Relaxed crystal structures

Pd6Cu3Al (P21/m), relaxed in r2SCAN:
{"group": "P2_1/m", "cell": {"a": 7.325, "b": 4.309, "c": 9.109, "beta": 106.74}, "sites": [["Pd", "2e", 0.0382, 0.25, 0.4071], ["Pd", "2e", 0.2575, 0.25, 0.9947], ["Pd", "2e", 0.3473, 0.25, 0.3056], ["Pd", "2e", 0.4308, 0.25, 0.6108], ["Pd", "2e", 0.652, 0.25, 0.1936], ["Pd", "2e", 0.8551, 0.25, 0.8172], ["Cu", "2e", 0.1358, 0.25, 0.702], ["Cu", "2e", 0.7429, 0.25, 0.514], ["Cu", "2e", 0.9585, 0.25, 0.1098], ["Al", "2e", 0.554, 0.25, 0.8955]]}

Au2CuAl (Fm-3m), relaxed in r2SCAN:
{"group": "Fm-3m", "cell": {"a": 6.23}, "sites": [["Au", "8c", 0.25, 0.25, 0.25], ["Cu", "4b", 0.5, 0.5, 0.5], ["Al", "4a", 0, 0, 0]]}

PtCuAl2 (Fm-3m), relaxed in PBEsol:
{"group": "Fm-3m", "cell": {"a": 6.017}, "sites": [["Al", "8c", 0.25, 0.25, 0.25], ["Cu", "4b", 0.5, 0.5, 0.5], ["Pt", "4a", 0, 0, 0]]}

Cu2AlTe3 (Imm2), relaxed in r2SCAN:
{"group": "Imm2", "cell": {"a": 12.705, "b": 4.161, "c": 6.033}, "sites": [["Al", "2a", 0, 0, 0], ["Cu", "4c", 0.3316, 0, 0.0147], ["Te", "2b", 0, 0.5, 0.2735], ["Te", "4c", 0.1718, 0, 0.7588]]}

Cu9Al7Te16 (P-4), relaxed in r2SCAN:
{"group": "P-4", "cell": {"a": 8.494, "c": 12.023}, "sites": [["Cu", "1a", 0, 0, 0], ["Cu", "1b", 0, 0, 0.5], ["Cu", "1c", 0.5, 0.5, 0], ["Cu", "2g", 0, 0.5, 0.4944], ["Cu", "4h", 0.247, 0.2521, 0.2508], ["Al", "1d", 0.5, 0.5, 0.5], ["Al", "2g", 0, 0.5, -0.0009], ["Al", "4h", 0.2509, 0.2434, 0.7464], ["Te", "4h", 0.2448, 0.0046, 0.1263], ["Te", "4h", 0.7451, 0.5037, 0.1246], ["Te", "4h", 0.7518, 0.0075, 0.6218], ["Te", "4h", 0.2443, 0.504, 0.6247]]}

Cu2AlTe3 (Cmc21), relaxed in PBEsol:
{"group": "Cmc2_1", "cell": {"a": 4.084, "b": 21.828, "c": 6.975}, "sites": [["Al", "4a", 0, 0.1144, 0], ["Cu", "4a", 0, 0.2228, 0.4979], ["Cu", "4a", 0, 0.5566, 0.4925], ["Te", "4a", 0, 0.1136, 0.3763], ["Te", "4a", 0, 0.2259, 0.8595], ["Te", "4a", 0, 0.5519, 0.8579]]}

Cu3Al2Te5 (Cmc21), relaxed in r2SCAN:
{"group": "Cmc2_1", "cell": {"a": 4.177, "b": 36.687, "c": 7.02}, "sites": [["Al", "4a", 0, 0.5327, 0.4917], ["Al", "4a", 0, 0.6692, 0.005], ["Cu", "4a", 0, 0.0672, -0.0032], ["Cu", "4a", 0, 0.1354, 0.4964], ["Cu", "4a", 0, 0.7339, 0.5041], ["Te", "4a", 0, 0.5349, 0.8683], ["Te", "4a", 0, 0.0694, 0.3628], ["Te", "4a", 0, 0.1329, 0.8654], ["Te", "4a", 0, 0.6683, 0.3786], ["Te", "4a", 0, 0.7358, 0.8679]]}

Cu4Al3Te7 (Cmc21), relaxed in r2SCAN:
{"group": "Cmc2_1", "cell": {"a": 4.194, "b": 51.427, "c": 7.019}, "sites": [["Al", "4a", 0, 0.5488, 0.9918], ["Al", "4a", 0, 0.5954, 0.492], ["Al", "4a", 0, 0.6925, 0.0056], ["Cu", "4a", 0, 0.0245, 0.4981], ["Cu", "4a", 0, 0.1198, 0.9972], ["Cu", "4a", 0, 0.1685, 0.4969], ["Cu", "4a", 0, 0.7386, 0.5046], ["Te", "4a", 0, 0.0226, 0.8644], ["Te", "4a", 0, 0.5472, 0.3685], ["Te", "4a", 0, 0.5969, 0.8687], ["Te", "4a", 0, 0.1214, 0.3632], ["Te", "4a", 0, 0.1667, 0.866], ["Te", "4a", 0, 0.6918, 0.3792], ["Te", "4a", 0, 0.74, 0.8686]]}

Cu4Al3Te7 (C2), relaxed in r2SCAN:
{"group": "C2", "cell": {"a": 13.393, "b": 6.038, "c": 9.468, "beta": 98.33}, "sites": [["Al", "2a", 0, 0, 0], ["Al", "4c", 0.6429, 0.5194, 0.4273], ["Cu", "4c", 0.2152, 0.5149, 0.1392], ["Cu", "4c", 0.4281, 0.0219, 0.2824], ["Te", "4c", 0.3531, 0.2607, 0.0721], ["Te", "4c", 0.5709, 0.7768, 0.2115], ["Te", "4c", 0.7874, 0.2677, 0.3499], ["Te", "2b", 0, 0.7582, 0.5]]}

Cu4Al3Te7 (Imm2), relaxed in r2SCAN:
{"group": "Imm2", "cell": {"a": 29.719, "b": 4.208, "c": 6.057}, "sites": [["Al", "2a", 0, 0, 0], ["Al", "4c", 0.1441, 0, -0.0019], ["Cu", "4c", 0.284, 0, 0.0108], ["Cu", "4c", 0.428, 0, -0.0007], ["Te", "2b", 0, 0.5, 0.2645], ["Te", "4c", 0.1439, 0.5, 0.2654], ["Te", "4c", 0.2838, 0.5, 0.2515], ["Te", "4c", 0.4285, 0.5, 0.2418]]}
